Relaxed point defects in Ca3Ti2O7 (Cmc21)

Each is one defect in a periodic cell, named by the atoms that it adds and removes. Nearby atoms may have rearranged, and its site needn't be the most stable one. Unless it was free, the lattice is the bulk crystal's, which may come from another functional.

N in place of one O atom (Ca24NO55Ti16, charge +1), loosely relaxed in r2SCAN:
96
Lattice="0 0 10.9018 9.6924 2.7029 5.4509 0 10.8114 5.4509" pbc="T T T"
O 0.056 1.556 2.756
Ca 0.017 4.005 2.762
Ti 1.984 1.362 2.918
O 3.876 1.204 3.11
O 1.671 5.258 4.127
O 1.995 2.505 4.501
Ca 0.018 1.319 5.427
O 5.859 1.648 5.59
O 3.827 4.286 5.56
Ti 1.836 9.363 5.556
Ti 1.897 4.021 5.681
Ca 3.6 1.33 5.763
O 0.05 9.079 5.805
Ca 6.056 3.969 5.862
Ca 3.626 6.595 5.867
O 8.03 2.901 6.762
O 1.625 5.549 6.837
N 2.239 10.877 6.77
O 2.235 8.175 7.12
O 2.115 2.886 7.222
O 7.495 5.616 7.215
O 3.811 1.076 8.296
O 5.874 3.692 8.282
O 3.842 6.335 8.31
O 5.858 9.202 8.343
Ti 1.905 1.358 8.396
Ti 7.751 4.024 8.365
Ti 1.948 6.762 8.356
Ti 7.834 9.474 8.414
Ca 6.053 6.857 8.545
Ca 3.595 9.567 8.54
Ca 3.623 4.049 8.571
O 8.066 2.483 9.504
O 8.066 7.907 9.533
O 1.636 5.203 9.568
O 1.642 10.62 9.558
O 7.659 5.168 9.909
O 2.19 7.931 9.878
O 2.048 2.478 9.956
O 7.561 10.598 9.982
Ca 0.003 1.33 10.914
O 5.848 7.005 10.934
O 5.896 1.69 10.984
O 3.821 4.252 10.991
Ca 9.647 9.353 10.956
Ti 1.833 4.079 11.109
Ti 7.757 6.728 11.126
Ti 1.914 9.446 11.078
O 3.823 9.793 11.113
Ti 7.71 12.144 11.149
O 9.665 6.409 11.214
Ca 3.612 6.617 11.201
Ca 6.053 9.354 11.231
Ca 3.706 1.746 11.324
Ca 6.098 4.056 11.287
O 8.084 2.906 12.236
O 1.578 5.605 12.264
O 7.988 8.296 12.257
O 1.622 10.98 12.279
O 2.097 8.248 12.598
O 2.144 2.948 12.698
O 7.502 5.604 12.663
O 7.566 11.027 12.7
O 3.841 6.315 13.594
Ca 9.679 6.779 13.644
O 5.873 3.672 13.692
O 5.817 9.156 13.719
Ca 3.579 9.567 13.709
Ca 9.677 12.126 13.711
Ti 1.987 6.746 13.819
Ti 7.748 4.046 13.867
O 9.657 4.422 13.937
Ti 7.725 9.451 13.867
O 9.687 9.799 13.908
Ca 6.025 6.826 14.012
O 0.04 7.184 14.029
Ca 6.05 12.179 14.03
Ca 3.66 4.035 14.059
O 8.061 2.485 14.989
O 8.03 7.89 14.978
O 1.635 10.544 14.95
O 2.544 8.001 15.302
O 7.453 5.219 15.397
O 7.491 10.573 15.417
Ca 9.665 9.43 16.328
O 5.812 7.188 16.495
Ti 7.704 6.769 16.583
O 9.687 11.767 16.565
Ti 7.774 12.177 16.564
O 9.646 6.375 16.661
Ca 6.016 9.504 16.87
O 3.54 10.322 17.13
O 8.035 8.343 17.716
O 7.572 11.028 18.128
Ca 9.675 12.213 19.006
Ca 6.102 12.18 19.507

N in place of one O atom (Ca24NO55Ti16, charge +3), loosely relaxed in r2SCAN:
96
Lattice="0 0 10.9018 9.6924 2.7029 5.4509 0 10.8114 5.4509" pbc="T T T"
N 1.055 1.59 1.746
O 0.191 1.789 2.883
Ti 2.23 1.235 3.267
O 1.646 5.144 4.062
O 2.385 2.456 4.605
O 5.882 1.669 5.587
O 3.859 4.431 5.576
Ti 1.937 9.293 5.555
Ti 1.963 4.081 5.717
O 0.055 3.662 5.758
Ca 6.062 3.994 5.794
O 0.057 9.219 5.85
Ca 3.68 6.69 5.879
Ca 3.73 1.289 6.098
O 8.046 2.94 6.805
O 1.677 5.633 6.804
O 2.201 2.902 7.249
O 7.534 5.599 7.197
O 2.121 8.392 7.273
Ca 9.617 6.864 8.15
O 3.893 11.653 8.091
O 5.859 3.729 8.338
O 3.848 6.483 8.305
O 5.908 9.155 8.34
Ti 1.879 1.36 8.403
Ti 7.687 4.025 8.361
Ti 1.916 6.81 8.381
Ti 7.795 9.48 8.387
Ca 6.097 6.827 8.546
O 0.016 7.066 8.471
Ca 3.631 4.139 8.555
Ca 3.707 9.337 8.636
O 8.096 2.528 9.517
O 1.67 5.176 9.514
O 1.678 10.486 9.462
O 8.074 7.924 9.557
O 7.693 5.18 9.899
O 2.059 2.476 9.955
O 2.167 7.849 9.99
O 7.613 10.626 9.964
O 5.88 7.003 10.946
Ca 9.67 9.42 10.912
O 5.89 1.666 10.951
Ti 1.83 4.055 10.997
O 3.852 9.794 11.031
Ca 3.687 1.345 11.148
Ca 9.664 4.032 11.057
O 3.773 4.232 11.12
Ti 7.79 6.736 11.095
Ti 7.763 12.157 11.137
Ca 6.062 3.999 11.234
O 0.021 9.108 11.17
Ti 1.97 9.389 11.176
Ca 6.096 9.363 11.241
Ca 3.654 6.616 11.277
O 8.017 2.891 12.245
O 1.613 5.561 12.266
O 8.056 8.28 12.257
O 1.692 10.983 12.285
O 7.5 5.581 12.628
O 1.95 2.75 12.702
O 2.162 8.291 12.695
O 7.583 11.013 12.673
Ca 9.658 6.789 13.618
O 5.819 3.672 13.718
O 3.822 6.404 13.707
O 5.853 9.143 13.693
Ca 9.621 12.07 13.715
Ti 7.671 4.045 13.791
O 9.674 4.405 13.792
Ti 1.914 6.668 13.792
Ti 7.732 9.428 13.838
O 0.029 7.128 13.929
O 3.833 11.841 13.879
Ca 3.622 4.117 13.984
Ca 6.049 6.811 13.999
Ca 3.642 9.513 13.994
Ca 6.088 12.165 14.038
O 8.031 2.504 14.97
O 8.028 7.903 14.972
O 1.606 10.628 15.074
O 7.501 5.214 15.346
O 2.17 7.839 15.423
O 7.56 10.6 15.383
Ca 9.507 4.035 16.13
Ca 9.656 9.449 16.347
O 5.856 7.14 16.46
O 3.763 9.837 16.52
O 9.658 6.405 16.6
Ti 7.718 6.767 16.558
Ti 7.779 12.159 16.554
Ca 6.038 9.469 16.786
O 8.053 8.312 17.721
O 7.563 11.019 18.116
Ca 9.667 12.189 19.062
Ca 6.079 12.164 19.485

N in place of one O atom (Ca24NO55Ti16, atomic moments summing to 0.7 μB), loosely relaxed in r2SCAN:
96
Lattice="0 0 10.9018 9.6924 2.7029 5.4509 0 10.8114 5.4509" pbc="T T T"
Ti 1.914 1.39 2.953
O 0.013 1.727 2.981
O 1.634 5.192 4.075
O 2.196 2.511 4.544
Ca 0.009 1.316 5.445
Ca 0.009 6.724 5.443
O 5.856 1.685 5.549
O 3.837 4.406 5.577
Ti 1.927 9.428 5.638
Ti 1.932 4.04 5.674
O 0.015 9.1 5.763
Ca 3.628 1.295 5.885
Ca 6.055 4.005 5.853
Ca 3.633 6.703 5.874
O 8.058 2.923 6.789
O 1.623 5.608 6.814
N 1.673 10.988 6.848
O 2.155 2.914 7.241
O 7.503 5.617 7.222
O 2.2 8.267 7.196
Ca 0.002 4.082 8.17
Ca 9.689 6.797 8.164
Ca 0.021 9.467 8.211
O 3.812 11.801 8.21
O 5.862 3.696 8.277
O 3.838 6.396 8.303
O 5.857 9.142 8.293
Ti 1.912 1.351 8.402
Ti 7.74 4.051 8.395
Ti 1.931 6.75 8.387
Ti 7.776 9.47 8.401
Ca 3.632 4.088 8.586
Ca 6.058 6.823 8.59
Ca 3.617 9.505 8.579
O 8.069 2.494 9.518
O 1.631 5.194 9.53
O 8.059 7.905 9.531
O 1.632 10.636 9.59
O 7.54 5.189 9.94
O 2.16 7.915 9.934
O 2.12 2.478 9.966
O 7.545 10.608 9.955
O 5.874 1.702 10.994
O 3.825 4.367 10.988
O 5.86 7.084 10.996
O 3.837 9.8 11.017
Ti 1.916 4.053 11.131
Ti 7.768 6.749 11.125
Ti 1.933 9.456 11.12
Ti 7.755 12.164 11.132
O 9.688 6.369 11.196
Ca 3.656 1.359 11.271
Ca 6.057 4.018 11.309
Ca 3.628 6.7 11.277
Ca 6.062 9.404 11.29
O 8.062 2.916 12.244
O 1.618 5.621 12.235
O 8.058 8.315 12.25
O 1.633 11.013 12.276
O 2.158 2.965 12.704
O 7.508 5.614 12.673
O 2.168 8.31 12.67
O 7.53 11.028 12.675
O 5.855 3.693 13.724
O 3.836 6.391 13.689
O 5.857 9.132 13.716
Ti 7.751 4.053 13.843
Ti 1.944 6.753 13.838
Ti 7.765 9.464 13.848
O 3.825 11.839 13.755
O 9.676 4.441 13.911
O 0 7.139 13.919
O 9.689 9.84 13.92
Ca 6.05 6.818 14.029
Ca 3.63 9.512 14.017
Ca 6.058 12.19 14.046
Ca 3.641 4.096 14.057
O 8.053 2.493 14.974
O 8.053 7.902 14.975
O 1.618 10.582 14.956
O 7.509 5.197 15.396
O 2.195 7.865 15.377
O 7.52 10.599 15.403
Ca 9.669 4.05 16.301
Ca 9.688 9.431 16.338
O 5.85 7.113 16.45
O 3.818 9.84 16.465
O 9.674 6.374 16.648
Ti 7.749 6.754 16.574
O 9.69 11.774 16.642
Ti 7.77 12.161 16.572
Ca 6.047 9.426 16.772
O 8.047 8.32 17.706
O 7.524 11.028 18.128
Ca 9.685 12.187 19.059
Ca 6.044 12.191 19.487

N in place of one O atom (Ca24NO55Ti16, charge +2, atomic moments summing to 0.7 μB), loosely relaxed in r2SCAN:
96
Lattice="0 0 10.9018 9.6924 2.7029 5.4509 0 10.8114 5.4509" pbc="T T T"
Ti 1.747 1.294 2.798
O 0.022 1.846 3.174
O 3.422 1.92 3.814
O 1.635 5.116 4.046
O 3.769 4.352 5.479
O 5.893 1.695 5.639
O 0.056 3.612 5.684
Ti 1.893 9.392 5.657
Ca 6.025 4.025 5.817
Ti 1.878 4.232 5.765
Ca 3.647 6.745 5.872
Ca 3.709 1.311 6.037
O 1.538 11.053 6.748
O 1.594 5.663 6.8
O 8.095 2.931 6.855
O 2.203 2.865 7.112
O 7.526 5.611 7.244
O 2.124 8.348 7.256
Ca 9.629 6.844 8.162
O 5.843 3.719 8.272
O 3.812 6.424 8.262
O 5.845 9.113 8.3
N 3.861 11.88 8.312
Ti 1.888 1.35 8.393
Ti 7.695 4.064 8.414
Ti 7.715 9.469 8.415
Ti 1.916 6.806 8.474
O 0.004 7.122 8.515
Ca 3.608 4.097 8.603
Ca 6.04 6.796 8.597
Ca 3.626 9.434 8.616
O 1.637 5.214 9.526
O 1.636 10.651 9.51
O 8.03 2.521 9.562
O 8.038 7.915 9.564
O 2.126 2.544 9.89
O 7.476 5.198 9.972
O 2.186 7.922 9.967
O 7.52 10.628 9.954
Ca 9.612 9.479 10.894
O 5.831 1.661 11.006
Ca 9.563 3.972 10.985
O 3.813 4.401 11.036
O 5.868 7.105 11.037
O 3.823 9.823 11.025
Ca 3.588 1.259 11.135
Ti 1.899 4.053 11.126
Ti 7.75 6.755 11.12
Ti 1.914 9.504 11.141
O 9.686 11.783 11.202
Ti 7.771 12.188 11.171
Ca 6.027 3.981 11.317
Ca 3.639 6.725 11.336
Ca 6.059 9.424 11.319
O 7.991 2.868 12.314
O 1.631 5.622 12.264
O 8.081 8.294 12.281
O 1.629 11.032 12.25
O 2.151 2.9 12.662
O 7.56 5.619 12.682
O 2.103 8.344 12.688
O 7.568 11.018 12.699
O 3.813 6.517 13.739
Ca 9.644 6.788 13.676
O 5.865 9.145 13.732
Ca 9.644 12.132 13.68
O 5.853 3.768 13.752
Ti 1.88 6.772 13.823
O 3.821 11.816 13.831
Ti 7.736 4.092 13.855
Ca 3.64 4.218 13.931
O 9.685 4.439 13.878
Ti 7.756 9.451 13.861
Ca 6.051 6.821 14.026
Ca 3.632 9.474 14.045
Ca 6.059 12.185 14.044
O 8.066 2.531 15.03
O 8.032 7.908 15.006
O 1.63 10.613 14.983
O 7.54 5.209 15.411
O 2.118 7.87 15.432
O 7.528 10.605 15.413
Ca 9.623 4.039 16.279
Ca 9.652 9.458 16.392
O 5.851 7.078 16.466
O 3.801 9.762 16.489
O 9.683 6.39 16.642
Ti 7.744 6.765 16.593
O 9.683 11.825 16.617
Ti 7.73 12.145 16.577
Ca 6.037 9.416 16.764
O 8.037 8.311 17.73
O 7.531 10.999 18.13
Ca 9.671 12.186 19.09
O 9.682 9.823 19.386
Ca 6.181 12.276 19.508

N in place of one O atom (Ca54NO125Ti36, charge -1), relaxed in r2SCAN:
216
Lattice="9.6924 8.1086 5.4509 -9.6924 8.1086 5.4509 0 0 16.3528" pbc="T T T"
Ca 0.005 4.044 2.725
O -0.083 1.733 3.008
Ca 3.639 4.045 3.138
Ca -3.644 4.099 3.15
O -1.635 5.192 4.069
O 1.625 5.196 4.073
O -2.208 2.501 4.504
O 2.069 2.499 4.538
Ca 0.004 1.337 5.407
Ca -0.005 6.723 5.442
O 3.825 4.368 5.549
O -5.863 7.099 5.539
O 5.851 7.076 5.538
O -3.844 4.419 5.563
Ti 1.913 4.032 5.669
Ti -1.943 4.05 5.678
Ti -7.765 6.77 5.688
Ti 7.765 6.755 5.675
O -0.027 3.684 5.761
Ca -3.641 6.724 5.879
Ca 3.625 6.69 5.853
O -1.638 5.619 6.801
O 1.625 5.622 6.798
O -8.076 8.314 6.783
O 8.037 8.309 6.79
O -2.184 2.913 7.226
O 2.15 2.93 7.239
O -2.167 8.31 7.215
O 2.17 8.32 7.221
Ca -0.001 4.078 8.169
Ca 0.009 9.481 8.168
O -3.821 6.394 8.296
O 3.829 6.405 8.275
O 5.833 9.111 8.273
N -5.851 9.178 8.349
O 3.832 11.828 8.273
O -3.813 11.859 8.284
Ti -1.928 6.754 8.402
Ti 1.925 6.751 8.393
Ti -7.643 9.434 8.405
Ti 7.781 9.473 8.403
Ti -1.914 12.175 8.406
Ti 1.931 12.172 8.405
O -0.006 1.737 8.47
O 0.002 7.142 8.469
O 0.008 12.56 8.456
Ca -3.637 4.09 8.597
Ca 3.635 4.094 8.589
Ca -6.04 6.798 8.613
Ca 6.052 6.816 8.588
Ca -3.59 9.53 8.59
Ca 3.633 9.509 8.589
O -1.623 5.193 9.53
O 1.629 5.195 9.527
O -8.087 7.87 9.542
O 8.036 7.89 9.533
O -1.606 10.612 9.532
O 1.629 10.606 9.525
O -2.16 7.904 9.947
O 2.171 7.899 9.945
O 2.167 13.303 9.949
O -2.169 2.49 9.951
O 2.163 2.488 9.951
O -2.154 13.298 9.954
Ca 0.002 1.324 10.887
Ca 0.002 6.732 10.894
Ca 0.008 12.142 10.896
O -3.831 4.393 11.009
O 3.829 4.386 11.004
O -5.866 7.07 11.038
O 5.85 7.082 11.02
O -3.812 9.811 11.033
O 3.832 9.808 11.008
Ti -1.926 4.048 11.129
Ti 1.924 4.042 11.128
Ti -7.781 6.763 11.114
Ti 7.764 6.753 11.126
Ti -1.918 9.464 11.133
Ti 1.93 9.455 11.129
O -0.002 3.662 11.199
O 0.008 9.07 11.198
Ca -6.052 9.412 11.234
O -0.003 14.478 11.191
Ca -3.629 6.714 11.306
Ca 3.625 6.702 11.313
Ca 6.051 9.399 11.31
Ca -3.634 12.126 11.319
Ca 3.63 12.125 11.321
O -1.63 5.615 12.247
O 1.629 5.614 12.248
O -8.069 8.323 12.246
O 8.059 8.318 12.249
O -1.617 11.025 12.256
O 1.63 11.021 12.254
O -2.173 2.913 12.677
O 2.164 2.914 12.679
O -2.156 8.322 12.675
O 2.173 8.317 12.674
O -2.174 13.726 12.675
O 2.174 13.728 12.676
Ca -0.003 4.075 13.632
Ca 0.003 9.483 13.625
Ca -0.004 14.922 13.615
O -3.834 6.427 13.717
O 3.831 6.409 13.732
O -5.863 9.132 13.712
O 5.857 9.12 13.734
O -3.829 11.824 13.73
O 3.829 11.826 13.738
Ti -7.76 9.466 13.832
Ti 7.768 9.464 13.846
O -0.007 1.735 13.925
Ti -1.928 6.76 13.851
Ti 1.925 6.75 13.855
O 0.001 7.143 13.917
Ti -1.923 12.174 13.855
Ti 1.923 12.173 13.858
O -0.001 12.566 13.919
Ca -3.64 4.108 14.033
Ca -6.063 6.812 14.011
Ca 6.054 6.804 14.037
Ca -3.635 9.51 14.023
Ca 3.63 9.509 14.041
Ca 3.631 4.093 14.051
O -1.641 5.199 14.967
O 1.63 5.197 14.972
O -8.06 7.903 14.968
O 8.057 7.897 14.972
O -1.627 10.603 14.975
O 1.625 10.602 14.975
O -2.19 2.487 15.399
O 2.163 2.489 15.404
O -2.168 7.898 15.397
O 2.17 7.898 15.399
O -2.17 13.297 15.408
O 2.159 13.292 15.412
Ca -0.008 6.726 16.345
Ca 0 12.135 16.348
Ca -0.006 1.336 16.374
O -3.846 4.413 16.431
O -5.862 7.107 16.439
O -3.833 9.8 16.449
O 3.828 4.381 16.463
O 5.858 7.091 16.457
O 3.83 9.806 16.453
O -0.023 3.681 16.619
Ti -1.946 4.048 16.579
Ti 1.918 4.041 16.597
Ti -7.762 6.758 16.569
Ti 7.768 6.757 16.576
O -0.001 9.071 16.641
Ti -1.928 9.457 16.575
Ti 1.928 9.453 16.58
O -0.012 14.467 16.662
Ca -3.64 6.716 16.761
Ca 3.63 6.699 16.762
Ca -6.061 9.417 16.765
Ca 6.056 9.411 16.762
Ca -3.637 12.118 16.771
Ca 3.632 12.125 16.771
O -1.643 5.615 17.695
O 1.62 5.629 17.688
O -8.064 8.32 17.697
O 8.062 8.321 17.695
O -1.634 11.019 17.701
O 1.627 11.018 17.702
O -2.207 2.919 18.114
O 2.097 2.949 18.129
O -2.168 8.319 18.122
O 2.172 8.318 18.124
O -2.176 13.722 18.132
O 2.148 13.723 18.133
Ca 0.002 9.479 19.073
Ca 0 14.89 19.073
O -3.835 6.419 19.174
O 3.825 6.392 19.176
O -5.864 9.121 19.178
O 5.855 9.105 19.169
O -3.834 11.816 19.185
O 3.829 11.825 19.178
Ti 1.928 6.742 19.299
Ti -1.927 6.752 19.301
Ti -7.771 9.459 19.312
Ti 7.758 9.46 19.309
Ti -1.929 12.166 19.305
Ti 1.922 12.172 19.299
O -0.003 7.141 19.365
O -0.006 12.548 19.374
Ca -6.06 6.803 19.494
Ca 6.051 6.785 19.487
Ca -3.634 9.501 19.487
Ca 3.631 9.508 19.489
O -8.065 7.895 20.418
O 8.055 7.894 20.42
O -1.623 10.598 20.424
O 1.627 10.602 20.426
O -2.17 7.892 20.848
O 2.17 7.895 20.845
O -2.171 13.298 20.856
O 2.165 13.303 20.852
Ca 0.002 12.136 21.801
O -3.822 9.805 21.886
O 3.83 9.802 21.896
Ti -1.925 9.453 22.023
Ti 1.928 9.452 22.024
O 0.001 9.068 22.09
O 0.002 14.483 22.083
Ca -6.042 9.416 22.221
Ca 6.046 9.399 22.233
Ca -3.634 12.118 22.223
Ca 3.63 12.115 22.21
O -1.632 11.012 23.157
O 1.631 11.017 23.153
O -2.15 13.733 23.576
O 2.173 13.729 23.569
Ca 0.001 14.899 24.517

Sb in place of one Ti atom (Ca24O56SbTi15, charge +1), loosely relaxed in r2SCAN:
96
Lattice="0 0 10.9018 9.6924 2.7029 5.4509 0 10.8114 5.4509" pbc="T T T"
Sb 1.933 1.35 2.921
O 0.032 1.808 3.069
O 1.641 5.192 4.074
O 2.273 2.465 4.506
O 5.863 1.695 5.568
O 3.836 4.417 5.576
Ti 1.914 9.417 5.645
O 0.015 3.669 5.736
Ti 1.931 4.07 5.696
Ca 6.065 4.018 5.846
Ca 3.666 1.296 5.94
Ca 3.64 6.728 5.862
O 8.069 2.913 6.814
O 1.641 5.609 6.801
O 1.581 11.069 6.761
O 2.18 2.904 7.215
O 7.535 5.608 7.226
O 2.139 8.333 7.231
Ca 9.667 6.852 8.154
O 3.851 11.738 8.221
O 5.866 3.717 8.279
O 3.828 6.453 8.279
O 5.865 9.105 8.273
Ti 1.91 1.351 8.401
Ti 7.732 4.048 8.403
Ti 1.918 6.774 8.406
Ti 7.747 9.47 8.4
O 0.001 7.119 8.467
Ca 3.632 4.122 8.561
Ca 6.064 6.796 8.586
Ca 3.655 9.419 8.611
O 8.063 2.502 9.526
O 1.627 5.19 9.521
O 8.054 7.907 9.539
O 1.602 10.572 9.49
O 2.135 2.498 9.94
O 7.516 10.607 9.944
O 7.523 5.189 9.951
O 2.157 7.891 9.958
Ca 9.679 9.424 10.896
O 5.86 1.681 10.986
Ca 9.653 4.034 10.961
O 3.825 4.404 10.965
O 5.862 7.092 11.006
O 3.827 9.795 11.007
Ti 1.923 4.062 11.085
Ti 7.759 6.753 11.119
Ti 7.758 12.164 11.124
Ca 3.643 1.267 11.195
O 0.013 3.665 11.209
Ti 1.928 9.447 11.155
O 9.686 11.777 11.181
Ca 6.039 4 11.303
Ca 3.638 6.708 11.309
Ca 6.064 9.407 11.31
O 1.647 11.02 12.247
O 8.034 2.901 12.259
O 1.637 5.616 12.251
O 8.058 8.305 12.261
O 2.244 2.935 12.691
O 7.527 5.609 12.669
O 2.151 8.326 12.68
O 7.539 11.018 12.675
Ca 9.679 6.785 13.62
Ca 9.651 12.138 13.614
O 5.851 3.72 13.736
O 3.83 6.458 13.733
O 5.862 9.128 13.73
Ti 7.744 4.058 13.839
Ti 1.911 6.743 13.838
O 3.833 11.824 13.786
O 9.689 4.428 13.879
Ti 7.757 9.452 13.851
Ca 6.065 6.811 14.033
Ca 3.635 9.49 14.035
Ca 6.068 12.195 14.037
Ca 3.655 4.162 14.065
O 8.053 2.502 14.984
O 8.059 7.899 14.984
O 1.626 10.603 14.978
O 7.544 5.195 15.395
O 2.139 7.891 15.408
O 7.539 10.6 15.399
Ca 9.65 4.029 16.295
Ca 9.682 9.443 16.352
O 3.819 9.763 16.442
O 5.869 7.084 16.457
Ti 7.763 6.754 16.579
O 9.691 11.791 16.648
Ti 7.761 12.156 16.574
Ca 6.057 9.409 16.755
O 8.063 8.311 17.708
O 7.518 11.019 18.126
Ca 9.675 12.179 19.086
O 9.69 9.829 19.365
Ca 6.052 12.211 19.488

Sb in place of one Ti atom (Ca24O56SbTi15, charge -1), loosely relaxed in r2SCAN:
96
Lattice="0 0 10.9018 9.6924 2.7029 5.4509 0 10.8114 5.4509" pbc="T T T"
Sb 2.016 1.371 2.92
O 1.641 5.169 4.086
O 2.493 2.586 4.606
Ca 0.005 6.687 5.431
O 5.86 1.727 5.576
Ti 1.961 4.062 5.689
O 3.874 4.553 5.689
Ti 1.905 9.438 5.661
O 0.017 3.668 5.755
Ca 6.065 4.044 5.911
Ca 3.65 6.812 5.893
Ca 3.691 1.27 5.993
O 1.544 11.032 6.599
O 8.099 2.916 6.823
O 1.633 5.643 6.826
O 2.171 2.912 7.249
O 7.451 5.629 7.205
O 2.101 8.369 7.249
Ca 9.658 6.938 8.141
O 3.969 11.566 8.142
Ca 0.006 4.072 8.152
O 5.834 3.735 8.292
O 3.816 6.543 8.285
O 5.865 9.008 8.254
Ti 1.916 1.348 8.401
Ti 7.795 4.075 8.411
Ti 1.892 6.762 8.42
Ti 7.704 9.459 8.404
Ca 3.631 4.188 8.489
O 9.516 4.701 8.636
Ca 3.667 9.339 8.649
Ca 6.04 6.732 8.655
O 8.086 2.503 9.549
O 1.591 5.191 9.487
O 1.558 10.379 9.531
O 8.034 7.895 9.556
O 2.139 2.478 9.939
O 7.453 10.613 9.931
O 7.397 5.211 10.021
O 2.133 7.827 10.018
O 3.852 4.544 10.801
Ca 0.014 6.721 10.901
O 5.851 1.678 10.968
Ca 9.635 4.035 10.965
Ti 1.993 4.06 11.105
Ti 7.753 6.735 11.127
O 5.865 7.152 11.087
Ti 1.901 9.458 11.127
O 3.83 9.757 11.061
O 9.646 11.722 11.133
Ti 7.762 12.166 11.121
Ca 3.653 1.22 11.182
O 0.035 3.647 11.259
Ca 5.981 3.968 11.297
Ca 3.647 6.761 11.35
Ca 6.069 9.423 11.355
O 1.642 11.046 12.214
O 8.009 2.906 12.268
O 1.651 5.613 12.251
O 8.074 8.33 12.277
O 2.554 3.002 12.569
O 7.541 5.628 12.702
O 2.118 8.302 12.727
O 7.515 11.033 12.68
Ca 9.654 12.154 13.557
O 5.846 3.739 13.739
O 5.87 9.133 13.749
Ti 7.739 4.066 13.837
O 3.844 6.475 13.753
Ti 1.915 6.771 13.849
O 3.845 11.799 13.786
O 9.684 4.424 13.873
Ti 7.776 9.455 13.857
O 9.674 9.878 13.94
Ca 6.075 6.834 14.029
Ca 3.633 9.477 14.012
Ca 6.072 12.246 14.04
Ca 3.687 4.215 14.156
O 1.634 10.561 14.903
O 8.052 2.506 14.99
O 8.094 7.901 14.979
O 7.548 5.19 15.407
O 2.1 7.849 15.412
O 7.533 10.605 15.414
Ca 9.649 4.053 16.256
O 5.883 7.129 16.4
O 3.817 9.697 16.393
Ti 7.766 6.754 16.588
Ti 7.771 12.141 16.576
Ca 6.052 9.424 16.755
O 9.649 11.748 16.751
O 8.069 8.32 17.697
O 7.461 11.002 18.14
Ca 9.674 12.139 19.117
O 9.659 9.78 19.376
Ca 6.05 12.233 19.488

K in place of one Ca atom (Ca23KO56Ti16, charge +1), loosely relaxed in r2SCAN:
96
Lattice="0 0 10.9018 9.6924 2.7029 5.4509 0 10.8114 5.4509" pbc="T T T"
Ca 0.028 4.022 2.714
Ti 1.96 1.351 2.918
O 1.551 5.241 4.073
O 2.039 2.552 4.485
Ca 0.047 1.401 5.484
O 3.803 4.425 5.488
Ca 0.015 6.77 5.461
Ti 1.929 4.094 5.643
Ti 1.983 9.484 5.648
Ca 3.593 1.331 5.723
O 5.851 1.72 5.685
Ca 6.041 4.087 5.832
Ca 3.615 6.782 5.816
O 8.039 2.91 6.809
O 1.627 5.63 6.819
O 1.677 10.985 6.844
O 2.176 2.917 7.179
O 7.57 5.635 7.237
O 2.085 8.335 7.226
Ca 0.025 9.526 8.12
Ca 0.046 4.048 8.225
O 5.82 3.819 8.257
O 3.819 6.478 8.259
O 5.861 9.094 8.25
Ti 1.992 1.378 8.361
Ti 7.772 4.125 8.362
Ti 1.913 6.79 8.385
Ti 7.743 9.364 8.438
Ca 3.6 4.165 8.545
O 9.662 4.347 8.486
Ca 3.632 9.504 8.531
Ca 6.035 6.752 8.597
O 3.795 11.863 8.601
Ca 6.006 12.243 8.755
O 7.844 2.448 9.5
O 8.065 7.901 9.527
O 1.645 5.25 9.563
O 1.6 10.597 9.56
O 2.059 2.583 9.847
O 2.186 7.929 9.947
O 7.478 10.608 9.931
O 7.574 5.208 9.951
Ca 0.06 1.322 10.88
Ca 0.033 6.681 10.913
O 3.85 4.357 11.01
O 5.851 7.034 11.015
O 3.858 9.799 11.003
Ti 1.943 4.032 11.112
Ti 2.007 9.478 11.091
Ti 7.829 12.162 11.082
K 3.894 1.375 11.187
O 0.005 3.678 11.192
Ti 7.802 6.767 11.167
O 9.683 11.838 11.151
O 9.67 6.409 11.25
Ca 3.606 6.7 11.298
Ca 6.068 9.381 11.315
Ca 6.087 4.212 11.353
O 7.99 2.918 12.156
O 8.054 8.325 12.248
O 1.655 11.008 12.25
O 1.643 5.602 12.267
O 7.604 10.982 12.624
O 2.107 2.916 12.692
O 7.516 5.622 12.687
O 2.148 8.335 12.663
Ca 0.08 9.565 13.637
Ca 6.072 12.32 13.592
O 5.841 3.733 13.72
O 5.867 9.114 13.709
O 3.862 11.853 13.697
Ti 7.778 4.054 13.836
O 9.681 4.353 13.824
O 3.793 6.475 13.758
Ti 1.887 6.789 13.83
Ti 7.769 9.494 13.845
Ca 3.599 4.142 13.988
Ca 6.045 6.809 14.026
Ca 3.653 9.517 13.988
O 9.678 9.864 13.969
O 8.036 2.476 14.949
O 8.052 7.9 14.984
O 1.695 10.638 14.994
O 7.603 5.163 15.389
O 2.018 7.885 15.387
O 7.466 10.627 15.382
O 5.876 6.971 16.434
O 3.845 9.5 16.411
Ti 7.947 12.178 16.449
Ti 7.795 6.755 16.541
O 9.685 11.746 16.642
Ca 6.072 9.308 16.697
O 6.194 11.603 17.441
O 8.037 8.316 17.687
O 7.436 11.093 18.093
O 9.591 9.925 19.247
